Relaxed structures from a DFT study of these cases:
- a 2-atom Ru cluster on Co(0001)
- a single Ru adatom on Co(0001)
- a 3-atom Ru cluster on Co(0001)
- a 4-atom Ru cluster on Co(0001)
- a 5-atom Ru cluster on Co(0001)
- a 6-atom Ru cluster on Co(0001)

They can include metastable forms and reference structures, such as a clean host or a free molecule. Learned potentials proposed many of the starting structures, and made any amorphous part.

A slab (Co64Ru, net moment 113 μB), relaxed in RPBE with the first 32 atoms held:
65
Lattice="10.0624 0 0 5.0312 8.7143 0 0 0 25.014" pbc="T T F"
Co 0 0 2.042
Co 2.516 0 2.042
Co 5.031 0 2.042
Co 7.547 0 2.042
Co 1.258 2.179 2.042
Co 3.773 2.179 2.042
Co 6.289 2.179 2.042
Co 8.804 2.179 2.042
Co 2.516 4.357 2.042
Co 5.031 4.357 2.042
Co 7.547 4.357 2.042
Co 10.062 4.357 2.042
Co 3.773 6.536 2.042
Co 6.289 6.536 2.042
Co 8.804 6.536 2.042
Co 11.32 6.536 2.042
Co 2.516 1.452 4.087
Co 5.031 1.452 4.087
Co 7.547 1.452 4.087
Co 10.062 1.452 4.087
Co 3.773 3.631 4.087
Co 6.289 3.631 4.087
Co 8.804 3.631 4.087
Co 11.32 3.631 4.087
Co 5.031 5.81 4.087
Co 7.547 5.81 4.087
Co 10.062 5.81 4.087
Co 12.578 5.81 4.087
Co 6.289 7.988 4.087
Co 8.804 7.988 4.087
Co 11.32 7.988 4.087
Co 13.836 7.988 4.087
Co 0 0.001 6.182
Co 2.516 0 6.168
Co 7.547 0.001 6.168
Co 3.771 2.181 6.168
Co 6.292 2.181 6.168
Co 8.813 2.173 6.16
Co 11.312 2.173 6.159
Co 5.032 4.357 6.168
Co 7.546 4.368 6.16
Co 10.063 4.357 6.193
Co 12.58 4.368 6.16
Co 3.773 6.536 6.182
Co 6.29 6.536 6.182
Co 8.795 6.532 6.16
Co 11.33 6.532 6.16
Co 10.063 8.711 6.168
Co 2.523 1.447 8.131
Co 7.541 1.448 8.13
Co 5.032 1.453 8.124
Co 3.783 3.628 8.131
Co 6.282 3.628 8.13
Co 5.031 5.807 8.136
Co 6.292 7.99 8.136
Co 8.804 7.997 8.131
Co 11.322 7.997 8.131
Co 13.834 7.99 8.136
Co 10.063 1.468 8.166
Co 8.747 3.598 8.168
Co 11.38 3.597 8.167
Co 7.56 5.802 8.166
Co 12.565 5.802 8.167
Co 10.062 5.879 8.167
Ru 10.067 4.36 9.975

A slab (Co64Ru, net moment 113.2 μB), relaxed in RPBE with the first 32 atoms held:
65
Lattice="10.0624 0 0 5.0312 8.7143 0 0 0 25.014" pbc="T T F"
Co 0 0 2.042
Co 2.516 0 2.042
Co 5.031 0 2.042
Co 7.547 0 2.042
Co 1.258 2.179 2.042
Co 3.773 2.179 2.042
Co 6.289 2.179 2.042
Co 8.804 2.179 2.042
Co 2.516 4.357 2.042
Co 5.031 4.357 2.042
Co 7.547 4.357 2.042
Co 10.062 4.357 2.042
Co 3.773 6.536 2.042
Co 6.289 6.536 2.042
Co 8.804 6.536 2.042
Co 11.32 6.536 2.042
Co 2.516 1.452 4.087
Co 5.031 1.452 4.087
Co 7.547 1.452 4.087
Co 10.062 1.452 4.087
Co 3.773 3.631 4.087
Co 6.289 3.631 4.087
Co 8.804 3.631 4.087
Co 11.32 3.631 4.087
Co 5.031 5.81 4.087
Co 7.547 5.81 4.087
Co 10.062 5.81 4.087
Co 12.578 5.81 4.087
Co 6.289 7.988 4.087
Co 8.804 7.988 4.087
Co 11.32 7.988 4.087
Co 13.836 7.988 4.087
Co 3.774 2.173 6.146
Co 6.295 6.539 6.145
Co 11.315 6.539 6.146
Co 2.515 0.001 6.17
Co 5.032 0.001 6.17
Co 1.259 2.182 6.178
Co 6.289 2.182 6.179
Co 8.805 2.179 6.173
Co 2.517 4.358 6.178
Co 5.031 4.358 6.178
Co 7.544 4.357 6.179
Co 10.066 4.357 6.178
Co 3.774 6.535 6.178
Co 8.805 6.535 6.17
Co 5.029 8.712 6.179
Co 12.581 8.712 6.179
Co 2.513 1.449 8.133
Co 5.034 1.449 8.133
Co 7.547 1.452 8.134
Co 10.063 1.452 8.134
Co 8.805 3.631 8.134
Co 7.551 5.809 8.133
Co 10.058 5.809 8.133
Co 6.291 7.992 8.133
Co 8.805 7.989 8.127
Co 11.319 7.992 8.133
Co 3.774 3.578 8.166
Co 6.284 3.634 8.173
Co 11.325 3.634 8.173
Co 5.079 5.837 8.165
Co 12.532 5.837 8.166
Co 13.836 7.983 8.173
Ru 3.775 5.085 10.002

A slab (Co64Ru, net moment 119.1 μB), relaxed in r2SCAN+rVV10 with the first 32 atoms held:
65
Lattice="9.8556 0 0 4.9278 8.5352 0 0 0 24.5" pbc="T T F"
Co 0 0 2
Co 2.464 0 2
Co 4.928 0 2
Co 7.392 0 2
Co 1.232 2.134 2
Co 3.695 2.134 2
Co 6.16 2.134 2
Co 8.623 2.134 2
Co 2.464 4.268 2
Co 4.928 4.268 2
Co 7.392 4.268 2
Co 9.855 4.268 2
Co 3.695 6.402 2
Co 6.16 6.402 2
Co 8.623 6.402 2
Co 11.087 6.402 2
Co 2.464 1.422 4.003
Co 4.928 1.422 4.003
Co 7.392 1.422 4.003
Co 9.855 1.422 4.003
Co 3.695 3.556 4.003
Co 6.16 3.556 4.003
Co 8.623 3.556 4.003
Co 11.087 3.556 4.003
Co 4.928 5.691 4.003
Co 7.392 5.691 4.003
Co 9.855 5.691 4.003
Co 12.32 5.691 4.003
Co 6.16 7.824 4.003
Co 8.623 7.824 4.003
Co 11.087 7.824 4.003
Co 13.552 7.824 4.003
Co 0 -0.001 6.084
Co 2.463 -0.001 6.067
Co 7.393 -0.001 6.066
Co 3.692 2.136 6.07
Co 6.164 2.136 6.07
Co 8.631 2.126 6.057
Co 11.08 2.126 6.056
Co 4.928 4.269 6.066
Co 7.389 4.279 6.057
Co 9.856 4.268 6.086
Co 12.323 4.279 6.057
Co 3.697 6.402 6.084
Co 6.159 6.402 6.084
Co 8.613 6.399 6.057
Co 11.099 6.399 6.057
Co 9.856 8.53 6.07
Co 2.47 1.417 7.993
Co 4.928 1.423 7.986
Co 7.386 1.417 7.993
Co 9.856 1.446 8.027
Co 8.575 3.528 8.01
Co 11.137 3.528 8.009
Co 3.704 3.555 7.993
Co 6.152 3.555 7.993
Co 4.928 5.689 7.996
Co 7.412 5.679 8.027
Co 9.856 5.748 8.009
Co 12.299 5.678 8.027
Co 6.161 7.825 7.996
Co 8.621 7.832 7.993
Co 11.09 7.832 7.993
Co 13.55 7.825 7.996
Ru 9.858 4.269 9.826

A slab (Co64Ru2, net moment 114.5 μB), relaxed in RPBE with the first 32 atoms held:
66
Lattice="10.0624 0 0 5.0312 8.7143 0 0 0 25.014" pbc="T T F"
Co 0 0 2.042
Co 2.516 0 2.042
Co 5.031 0 2.042
Co 7.547 0 2.042
Co 1.258 2.179 2.042
Co 3.773 2.179 2.042
Co 6.289 2.179 2.042
Co 8.804 2.179 2.042
Co 2.516 4.357 2.042
Co 5.031 4.357 2.042
Co 7.547 4.357 2.042
Co 10.062 4.357 2.042
Co 3.773 6.536 2.042
Co 6.289 6.536 2.042
Co 8.804 6.536 2.042
Co 11.32 6.536 2.042
Co 2.516 1.452 4.087
Co 5.031 1.452 4.087
Co 7.547 1.452 4.087
Co 10.062 1.452 4.087
Co 3.773 3.631 4.087
Co 6.289 3.631 4.087
Co 8.804 3.631 4.087
Co 11.32 3.631 4.087
Co 5.031 5.81 4.087
Co 7.547 5.81 4.087
Co 10.062 5.81 4.087
Co 12.578 5.81 4.087
Co 6.289 7.988 4.087
Co 8.804 7.988 4.087
Co 11.32 7.988 4.087
Co 13.836 7.988 4.087
Co 5.034 4.319 6.133
Co 6.316 6.552 6.129
Co 13.802 6.558 6.136
Co 5.037 0.003 6.18
Co 1.257 2.176 6.173
Co 3.772 2.175 6.162
Co 6.29 2.182 6.195
Co 8.804 2.178 6.174
Co 2.518 4.359 6.183
Co 7.534 4.356 6.176
Co 10.059 4.358 6.172
Co 8.808 6.546 6.161
Co 11.317 6.536 6.163
Co 7.557 8.712 6.163
Co 12.581 8.713 6.196
Co 15.086 8.704 6.178
Co 5.019 5.804 7.98
Co 10.059 1.448 8.137
Co 2.51 1.457 8.134
Co 5.029 1.458 8.145
Co 7.547 1.452 8.143
Co 8.8 3.629 8.136
Co 11.314 3.629 8.145
Co 10.063 5.804 8.133
Co 8.799 7.986 8.147
Co 11.323 7.983 8.144
Co 3.753 3.602 8.198
Co 6.281 3.648 8.216
Co 7.588 5.789 8.177
Co 12.542 5.806 8.202
Co 6.292 8.033 8.182
Co 13.846 7.971 8.222
Ru 3.991 5.203 10.042
Ru 6.172 6.46 10.01

A slab (Co64Ru2, net moment 121.5 μB), relaxed in r2SCAN+rVV10 with the first 32 atoms held:
66
Lattice="9.8556 0 0 4.9278 8.5352 0 0 0 24.5" pbc="T T F"
Co 0 0 2
Co 2.464 0 2
Co 4.928 0 2
Co 7.392 0 2
Co 1.232 2.134 2
Co 3.695 2.134 2
Co 6.16 2.134 2
Co 8.623 2.134 2
Co 2.464 4.268 2
Co 4.928 4.268 2
Co 7.392 4.268 2
Co 9.855 4.268 2
Co 3.695 6.402 2
Co 6.16 6.402 2
Co 8.623 6.402 2
Co 11.087 6.402 2
Co 2.464 1.422 4.003
Co 4.928 1.422 4.003
Co 7.392 1.422 4.003
Co 9.855 1.422 4.003
Co 3.695 3.556 4.003
Co 6.16 3.556 4.003
Co 8.623 3.556 4.003
Co 11.087 3.556 4.003
Co 4.928 5.691 4.003
Co 7.392 5.691 4.003
Co 9.855 5.691 4.003
Co 12.32 5.691 4.003
Co 6.16 7.824 4.003
Co 8.623 7.824 4.003
Co 11.087 7.824 4.003
Co 13.552 7.824 4.003
Co 4.933 4.238 6.039
Co 6.183 6.414 6.036
Co 13.53 6.421 6.039
Co 2.477 0.001 6.058
Co 4.937 0.006 6.08
Co 7.4 0.003 6.098
Co 1.234 2.131 6.074
Co 3.7 2.129 6.057
Co 6.167 2.138 6.097
Co 8.629 2.137 6.066
Co 2.471 4.271 6.076
Co 7.383 4.265 6.079
Co 9.855 4.272 6.075
Co 8.63 6.412 6.061
Co 11.084 6.408 6.053
Co 14.776 8.53 6.079
Co 4.936 5.691 7.878
Co 2.465 1.43 7.997
Co 4.934 1.427 8.003
Co 7.396 1.423 8.003
Co 9.855 1.421 7.997
Co 3.693 3.524 8.042
Co 8.623 3.556 7.997
Co 11.099 3.562 8.007
Co 7.437 5.674 8.032
Co 9.861 5.688 7.998
Co 12.285 5.709 8.032
Co 8.615 7.819 8.005
Co 11.094 7.827 8.004
Co 6.17 7.873 8.027
Co 6.156 3.577 8.093
Co 13.57 7.807 8.101
Ru 3.787 5.056 9.896
Ru 6.019 6.337 9.871

A slab (Co64Ru3, net moment 115.3 μB), relaxed in RPBE with the first 32 atoms held:
67
Lattice="10.0624 0 0 5.0312 8.7143 0 0 0 25.014" pbc="T T F"
Co 0 0 2.042
Co 2.516 0 2.042
Co 5.031 0 2.042
Co 7.547 0 2.042
Co 1.258 2.179 2.042
Co 3.773 2.179 2.042
Co 6.289 2.179 2.042
Co 8.804 2.179 2.042
Co 2.516 4.357 2.042
Co 5.031 4.357 2.042
Co 7.547 4.357 2.042
Co 10.062 4.357 2.042
Co 3.773 6.536 2.042
Co 6.289 6.536 2.042
Co 8.804 6.536 2.042
Co 11.32 6.536 2.042
Co 2.516 1.452 4.087
Co 5.031 1.452 4.087
Co 7.547 1.452 4.087
Co 10.062 1.452 4.087
Co 3.773 3.631 4.087
Co 6.289 3.631 4.087
Co 8.804 3.631 4.087
Co 11.32 3.631 4.087
Co 5.031 5.81 4.087
Co 7.547 5.81 4.087
Co 10.062 5.81 4.087
Co 12.578 5.81 4.087
Co 6.289 7.988 4.087
Co 8.804 7.988 4.087
Co 11.32 7.988 4.087
Co 13.836 7.988 4.087
Co 2.486 0.016 6.13
Co 8.806 2.145 6.13
Co 10.068 4.329 6.138
Co 8.778 6.546 6.138
Co 3.802 6.554 6.13
Co 11.343 6.554 6.138
Co 0 0 6.196
Co 3.773 2.174 6.172
Co 6.294 2.18 6.172
Co 11.307 2.196 6.206
Co 12.561 4.342 6.166
Co 5.028 4.36 6.172
Co 7.542 4.38 6.166
Co 6.31 6.539 6.206
Co 10.084 8.707 6.166
Co 12.57 8.695 6.206
Co 10.063 5.81 8.03
Co 7.53 1.429 8.142
Co 2.504 1.479 8.142
Co 5.034 1.455 8.141
Co 3.774 3.628 8.141
Co 6.286 3.633 8.141
Co 8.754 3.559 8.08
Co 5.061 5.807 8.142
Co 12.666 5.802 8.08
Co 8.768 8.068 8.08
Co 10.053 1.461 8.161
Co 6.301 7.992 8.162
Co 13.833 7.976 8.162
Co 11.317 3.662 8.312
Co 7.575 5.797 8.313
Co 11.295 7.97 8.312
Ru 9.453 4.495 10.104
Ru 11.506 5.941 10.104
Ru 9.229 6.995 10.103

A slab (Co64Ru3, net moment 114.9 μB), relaxed in RPBE with the first 32 atoms held:
67
Lattice="10.0624 0 0 5.0312 8.7143 0 0 0 25.014" pbc="T T F"
Co 0 0 2.042
Co 2.516 0 2.042
Co 5.031 0 2.042
Co 7.547 0 2.042
Co 1.258 2.179 2.042
Co 3.773 2.179 2.042
Co 6.289 2.179 2.042
Co 8.804 2.179 2.042
Co 2.516 4.357 2.042
Co 5.031 4.357 2.042
Co 7.547 4.357 2.042
Co 10.062 4.357 2.042
Co 3.773 6.536 2.042
Co 6.289 6.536 2.042
Co 8.804 6.536 2.042
Co 11.32 6.536 2.042
Co 2.516 1.452 4.087
Co 5.031 1.452 4.087
Co 7.547 1.452 4.087
Co 10.062 1.452 4.087
Co 3.773 3.631 4.087
Co 6.289 3.631 4.087
Co 8.804 3.631 4.087
Co 11.32 3.631 4.087
Co 5.031 5.81 4.087
Co 7.547 5.81 4.087
Co 10.062 5.81 4.087
Co 12.578 5.81 4.087
Co 6.289 7.988 4.087
Co 8.804 7.988 4.087
Co 11.32 7.988 4.087
Co 13.836 7.988 4.087
Co 0 0 6.183
Co 2.516 0 6.183
Co 1.258 2.168 6.157
Co 3.766 2.177 6.164
Co 6.289 2.179 6.172
Co 8.812 2.177 6.163
Co 2.515 4.358 6.158
Co 5.029 4.365 6.164
Co 7.549 4.365 6.163
Co 10.063 4.358 6.158
Co 3.784 6.542 6.157
Co 6.289 6.536 6.183
Co 8.795 6.542 6.157
Co 11.32 6.535 6.158
Co 10.057 8.709 6.164
Co 12.583 8.709 6.164
Co 2.525 1.454 8.147
Co 5.035 1.455 8.138
Co 7.544 1.454 8.138
Co 10.054 1.455 8.147
Co 6.289 3.627 8.138
Co 5.035 5.801 8.146
Co 7.545 5.801 8.147
Co 6.289 7.988 8.136
Co 8.811 7.995 8.147
Co 13.83 7.995 8.147
Co 3.81 3.61 8.155
Co 8.767 3.61 8.153
Co 11.32 3.575 8.183
Co 10.014 5.837 8.183
Co 12.628 5.838 8.182
Co 11.32 8.03 8.155
Ru 2.519 4.356 10.137
Ru 10.054 4.352 10.135
Ru 11.321 6.54 10.136

A slab (Co64Ru3, net moment 123.3 μB), relaxed in r2SCAN+rVV10 with the first 32 atoms held:
67
Lattice="9.8556 0 0 4.9278 8.5352 0 0 0 24.5" pbc="T T F"
Co 0 0 2
Co 2.464 0 2
Co 4.928 0 2
Co 7.392 0 2
Co 1.232 2.134 2
Co 3.695 2.134 2
Co 6.16 2.134 2
Co 8.623 2.134 2
Co 2.464 4.268 2
Co 4.928 4.268 2
Co 7.392 4.268 2
Co 9.855 4.268 2
Co 3.695 6.402 2
Co 6.16 6.402 2
Co 8.623 6.402 2
Co 11.087 6.402 2
Co 2.464 1.422 4.003
Co 4.928 1.422 4.003
Co 7.392 1.422 4.003
Co 9.855 1.422 4.003
Co 3.695 3.556 4.003
Co 6.16 3.556 4.003
Co 8.623 3.556 4.003
Co 11.087 3.556 4.003
Co 4.928 5.691 4.003
Co 7.392 5.691 4.003
Co 9.855 5.691 4.003
Co 12.32 5.691 4.003
Co 6.16 7.824 4.003
Co 8.623 7.824 4.003
Co 11.087 7.824 4.003
Co 13.552 7.824 4.003
Co 2.44 0.024 6.02
Co 8.615 2.101 6.02
Co 9.875 4.243 6.039
Co 3.729 6.41 6.02
Co 8.593 6.397 6.039
Co 11.099 6.43 6.039
Co 0 0 6.111
Co 3.695 2.13 6.077
Co 6.164 2.135 6.076
Co 11.066 2.149 6.116
Co 12.306 4.247 6.063
Co 4.925 4.271 6.077
Co 7.381 4.29 6.062
Co 6.183 6.412 6.116
Co 9.88 8.534 6.063
Co 12.317 8.509 6.116
Co 8.592 3.493 7.93
Co 9.855 5.69 7.881
Co 12.391 5.694 7.93
Co 8.584 7.883 7.931
Co 4.926 1.42 8.007
Co 7.375 1.391 8.01
Co 9.84 1.439 8.035
Co 2.445 1.453 8.01
Co 3.694 3.56 8.007
Co 6.163 3.556 8.007
Co 4.964 5.691 8.01
Co 6.182 7.83 8.035
Co 13.545 7.802 8.035
Co 11.098 3.597 8.184
Co 7.422 5.661 8.184
Co 11.047 7.812 8.184
Ru 9.246 4.361 9.965
Ru 11.312 5.826 9.965
Ru 9.011 6.883 9.966

A slab (Co64Ru4, net moment 113.1 μB), relaxed in RPBE with the first 32 atoms held:
68
Lattice="10.0624 0 0 5.0312 8.7143 0 0 0 25.014" pbc="T T F"
Co 0 0 2.042
Co 2.516 0 2.042
Co 5.031 0 2.042
Co 7.547 0 2.042
Co 1.258 2.179 2.042
Co 3.773 2.179 2.042
Co 6.289 2.179 2.042
Co 8.804 2.179 2.042
Co 2.516 4.357 2.042
Co 5.031 4.357 2.042
Co 7.547 4.357 2.042
Co 10.062 4.357 2.042
Co 3.773 6.536 2.042
Co 6.289 6.536 2.042
Co 8.804 6.536 2.042
Co 11.32 6.536 2.042
Co 2.516 1.452 4.087
Co 5.031 1.452 4.087
Co 7.547 1.452 4.087
Co 10.062 1.452 4.087
Co 3.773 3.631 4.087
Co 6.289 3.631 4.087
Co 8.804 3.631 4.087
Co 11.32 3.631 4.087
Co 5.031 5.81 4.087
Co 7.547 5.81 4.087
Co 10.062 5.81 4.087
Co 12.578 5.81 4.087
Co 6.289 7.988 4.087
Co 8.804 7.988 4.087
Co 11.32 7.988 4.087
Co 13.836 7.988 4.087
Co 1.255 2.15 6.147
Co 2.52 4.355 6.117
Co 10.046 4.367 6.135
Co 11.304 6.546 6.135
Co 3.797 6.552 6.148
Co 2.513 0.002 6.18
Co 10.061 0.001 6.19
Co 3.767 2.179 6.176
Co 6.289 2.178 6.17
Co 8.811 2.18 6.173
Co 5.027 4.363 6.175
Co 7.545 4.363 6.176
Co 6.286 6.537 6.18
Co 8.79 6.543 6.171
Co 10.056 8.713 6.176
Co 12.579 8.708 6.173
Co 5.04 1.448 8.145
Co 7.55 1.451 8.138
Co 6.296 3.624 8.145
Co 11.315 3.591 8.053
Co 12.61 5.834 8.053
Co 10.06 1.448 8.17
Co 2.532 1.458 8.208
Co 3.777 3.63 8.197
Co 8.786 3.626 8.19
Co 5.034 5.794 8.208
Co 7.539 5.807 8.151
Co 10.047 5.819 8.158
Co 6.291 7.987 8.152
Co 8.802 7.996 8.151
Co 11.315 8.007 8.19
Co 13.837 7.993 8.169
Ru 2.273 3.128 10.205
Ru 10.263 4.316 10.161
Ru 3.458 5.179 10.206
Ru 11.456 6.38 10.162

A slab (Co64Ru4, net moment 112.8 μB), relaxed in RPBE with the first 32 atoms held:
68
Lattice="10.0624 0 0 5.0312 8.7143 0 0 0 25.014" pbc="T T F"
Co 0 0 2.042
Co 2.516 0 2.042
Co 5.031 0 2.042
Co 7.547 0 2.042
Co 1.258 2.179 2.042
Co 3.773 2.179 2.042
Co 6.289 2.179 2.042
Co 8.804 2.179 2.042
Co 2.516 4.357 2.042
Co 5.031 4.357 2.042
Co 7.547 4.357 2.042
Co 10.062 4.357 2.042
Co 3.773 6.536 2.042
Co 6.289 6.536 2.042
Co 8.804 6.536 2.042
Co 11.32 6.536 2.042
Co 2.516 1.452 4.087
Co 5.031 1.452 4.087
Co 7.547 1.452 4.087
Co 10.062 1.452 4.087
Co 3.773 3.631 4.087
Co 6.289 3.631 4.087
Co 8.804 3.631 4.087
Co 11.32 3.631 4.087
Co 5.031 5.81 4.087
Co 7.547 5.81 4.087
Co 10.062 5.81 4.087
Co 12.578 5.81 4.087
Co 6.289 7.988 4.087
Co 8.804 7.988 4.087
Co 11.32 7.988 4.087
Co 13.836 7.988 4.087
Co 2.51 0.004 6.123
Co 7.553 0.004 6.123
Co 10.063 4.351 6.123
Co 5.032 0.004 6.162
Co 1.27 2.186 6.175
Co 3.775 2.193 6.173
Co 6.288 2.193 6.173
Co 8.793 2.186 6.175
Co 2.529 4.352 6.173
Co 5.032 4.357 6.209
Co 7.534 4.352 6.173
Co 3.786 6.527 6.173
Co 6.278 6.527 6.173
Co 8.802 6.534 6.162
Co 11.324 6.534 6.162
Co 5.031 8.701 6.175
Co 5.032 1.457 8.136
Co 10.063 1.453 8.135
Co 7.544 5.808 8.136
Co 10.063 5.833 8.12
Co 12.582 5.808 8.136
Co 8.825 7.977 8.12
Co 11.3 7.976 8.12
Co 2.568 1.388 8.163
Co 7.495 1.388 8.163
Co 3.76 3.623 8.191
Co 6.303 3.624 8.191
Co 8.834 3.708 8.163
Co 11.291 3.708 8.163
Co 5.032 5.825 8.191
Co 6.371 7.975 8.163
Co 13.754 7.975 8.164
Ru 1.405 2.263 10.051
Ru 8.659 2.262 10.05
Ru 5.031 8.546 10.051
Ru 10.063 1.454 11.793

A slab (Co64Ru4, net moment 112.9 μB), relaxed in RPBE with the first 32 atoms held:
68
Lattice="10.0624 0 0 5.0312 8.7143 0 0 0 25.014" pbc="T T F"
Co 0 0 2.042
Co 2.516 0 2.042
Co 5.031 0 2.042
Co 7.547 0 2.042
Co 1.258 2.179 2.042
Co 3.773 2.179 2.042
Co 6.289 2.179 2.042
Co 8.804 2.179 2.042
Co 2.516 4.357 2.042
Co 5.031 4.357 2.042
Co 7.547 4.357 2.042
Co 10.062 4.357 2.042
Co 3.773 6.536 2.042
Co 6.289 6.536 2.042
Co 8.804 6.536 2.042
Co 11.32 6.536 2.042
Co 2.516 1.452 4.087
Co 5.031 1.452 4.087
Co 7.547 1.452 4.087
Co 10.062 1.452 4.087
Co 3.773 3.631 4.087
Co 6.289 3.631 4.087
Co 8.804 3.631 4.087
Co 11.32 3.631 4.087
Co 5.031 5.81 4.087
Co 7.547 5.81 4.087
Co 10.062 5.81 4.087
Co 12.578 5.81 4.087
Co 6.289 7.988 4.087
Co 8.804 7.988 4.087
Co 11.32 7.988 4.087
Co 13.836 7.988 4.087
Co 8.802 2.171 6.124
Co 6.281 6.537 6.123
Co 11.324 6.538 6.124
Co 0.009 0.005 6.179
Co 2.515 0.013 6.176
Co 5.028 0.013 6.176
Co 7.534 0.005 6.18
Co 1.269 2.172 6.176
Co 3.771 2.177 6.213
Co 6.273 2.171 6.176
Co 2.525 4.348 6.176
Co 5.017 4.347 6.176
Co 7.541 4.354 6.164
Co 10.063 4.354 6.163
Co 3.772 6.522 6.18
Co 8.803 6.538 6.164
Co 6.284 3.627 8.136
Co 11.322 3.628 8.136
Co 8.803 3.653 8.12
Co 7.566 5.796 8.12
Co 10.04 5.797 8.12
Co 8.803 7.991 8.136
Co 13.835 7.987 8.143
Co 2.5 1.443 8.195
Co 5.042 1.443 8.193
Co 7.574 1.528 8.162
Co 10.03 1.528 8.162
Co 3.771 3.646 8.194
Co 5.112 5.795 8.162
Co 12.494 5.796 8.164
Co 6.339 7.922 8.162
Co 11.266 7.923 8.165
Ru 0.152 0.088 10.051
Ru 7.397 0.089 10.051
Ru 3.775 6.36 10.051
Ru 13.834 7.993 11.787

A slab (Co64Ru4, net moment 122.9 μB), relaxed in r2SCAN+rVV10 with the first 32 atoms held:
68
Lattice="9.8556 0 0 4.9278 8.5352 0 0 0 24.5" pbc="T T F"
Co 0 0 2
Co 2.464 0 2
Co 4.928 0 2
Co 7.392 0 2
Co 1.232 2.134 2
Co 3.695 2.134 2
Co 6.16 2.134 2
Co 8.623 2.134 2
Co 2.464 4.268 2
Co 4.928 4.268 2
Co 7.392 4.268 2
Co 9.855 4.268 2
Co 3.695 6.402 2
Co 6.16 6.402 2
Co 8.623 6.402 2
Co 11.087 6.402 2
Co 2.464 1.422 4.003
Co 4.928 1.422 4.003
Co 7.392 1.422 4.003
Co 9.855 1.422 4.003
Co 3.695 3.556 4.003
Co 6.16 3.556 4.003
Co 8.623 3.556 4.003
Co 11.087 3.556 4.003
Co 4.928 5.691 4.003
Co 7.392 5.691 4.003
Co 9.855 5.691 4.003
Co 12.32 5.691 4.003
Co 6.16 7.824 4.003
Co 8.623 7.824 4.003
Co 11.087 7.824 4.003
Co 13.552 7.824 4.003
Co 2.486 4.254 5.989
Co 9.837 4.271 6.035
Co 11.075 6.415 6.035
Co 4.925 0.001 6.07
Co 9.848 0.004 6.117
Co 1.226 2.1 6.054
Co 3.688 2.131 6.089
Co 6.166 2.13 6.069
Co 8.634 2.134 6.079
Co 4.927 4.276 6.088
Co 7.39 4.269 6.07
Co 3.722 6.424 6.055
Co 6.159 6.406 6.078
Co 8.61 6.41 6.059
Co 7.387 8.534 6.079
Co 12.325 8.526 6.079
Co 11.102 3.556 7.883
Co 12.326 5.676 7.883
Co 4.935 1.421 8.009
Co 7.406 1.414 7.998
Co 6.165 3.551 8.009
Co 7.394 5.686 8.006
Co 9.848 5.695 8.02
Co 6.167 7.82 8.021
Co 8.628 7.824 8.006
Co 2.481 1.414 8.095
Co 9.852 1.43 8.08
Co 3.721 3.542 8.091
Co 8.601 3.558 8.055
Co 4.944 5.68 8.094
Co 11.075 7.843 8.054
Co 13.542 7.822 8.081
Ru 2.25 2.952 10.023
Ru 10.035 4.18 9.996
Ru 3.5 5.116 10.023
Ru 11.256 6.294 9.996

A slab (Co64Ru4, net moment 121.4 μB), relaxed in r2SCAN+rVV10 with the first 32 atoms held:
68
Lattice="9.8556 0 0 4.9278 8.5352 0 0 0 24.5" pbc="T T F"
Co 0 0 2
Co 2.464 0 2
Co 4.928 0 2
Co 7.392 0 2
Co 1.232 2.134 2
Co 3.695 2.134 2
Co 6.16 2.134 2
Co 8.623 2.134 2
Co 2.464 4.268 2
Co 4.928 4.268 2
Co 7.392 4.268 2
Co 9.855 4.268 2
Co 3.695 6.402 2
Co 6.16 6.402 2
Co 8.623 6.402 2
Co 11.087 6.402 2
Co 2.464 1.422 4.003
Co 4.928 1.422 4.003
Co 7.392 1.422 4.003
Co 9.855 1.422 4.003
Co 3.695 3.556 4.003
Co 6.16 3.556 4.003
Co 8.623 3.556 4.003
Co 11.087 3.556 4.003
Co 4.928 5.691 4.003
Co 7.392 5.691 4.003
Co 9.855 5.691 4.003
Co 12.32 5.691 4.003
Co 6.16 7.824 4.003
Co 8.623 7.824 4.003
Co 11.087 7.824 4.003
Co 13.552 7.824 4.003
Co 8.624 2.141 6.003
Co 6.165 6.398 6.003
Co 11.081 6.398 6.003
Co 2.469 0.023 6.074
Co 4.923 0.023 6.074
Co 1.254 2.127 6.073
Co 6.137 2.127 6.074
Co 2.481 4.252 6.074
Co 4.91 4.252 6.074
Co 7.381 4.262 6.07
Co 9.866 4.262 6.07
Co 8.623 6.413 6.07
Co 13.551 6.404 6.081
Co 12.321 8.534 6.081
Co 14.781 8.534 6.081
Co 3.696 2.134 6.152
Co 7.432 1.493 7.975
Co 9.815 1.493 7.975
Co 6.152 3.551 8.017
Co 8.623 3.586 7.984
Co 11.095 3.551 8.018
Co 5.009 5.69 7.975
Co 7.418 5.675 7.984
Co 9.829 5.675 7.985
Co 12.238 5.69 7.975
Co 6.2 7.754 7.975
Co 8.624 7.833 8.018
Co 11.047 7.753 7.975
Co 2.443 1.411 8.096
Co 4.948 1.411 8.095
Co 3.696 3.58 8.096
Co 13.551 7.824 8.126
Ru 0.294 0.17 9.888
Ru 7.096 0.17 9.888
Ru 3.696 6.06 9.888
Ru 13.55 7.823 11.459
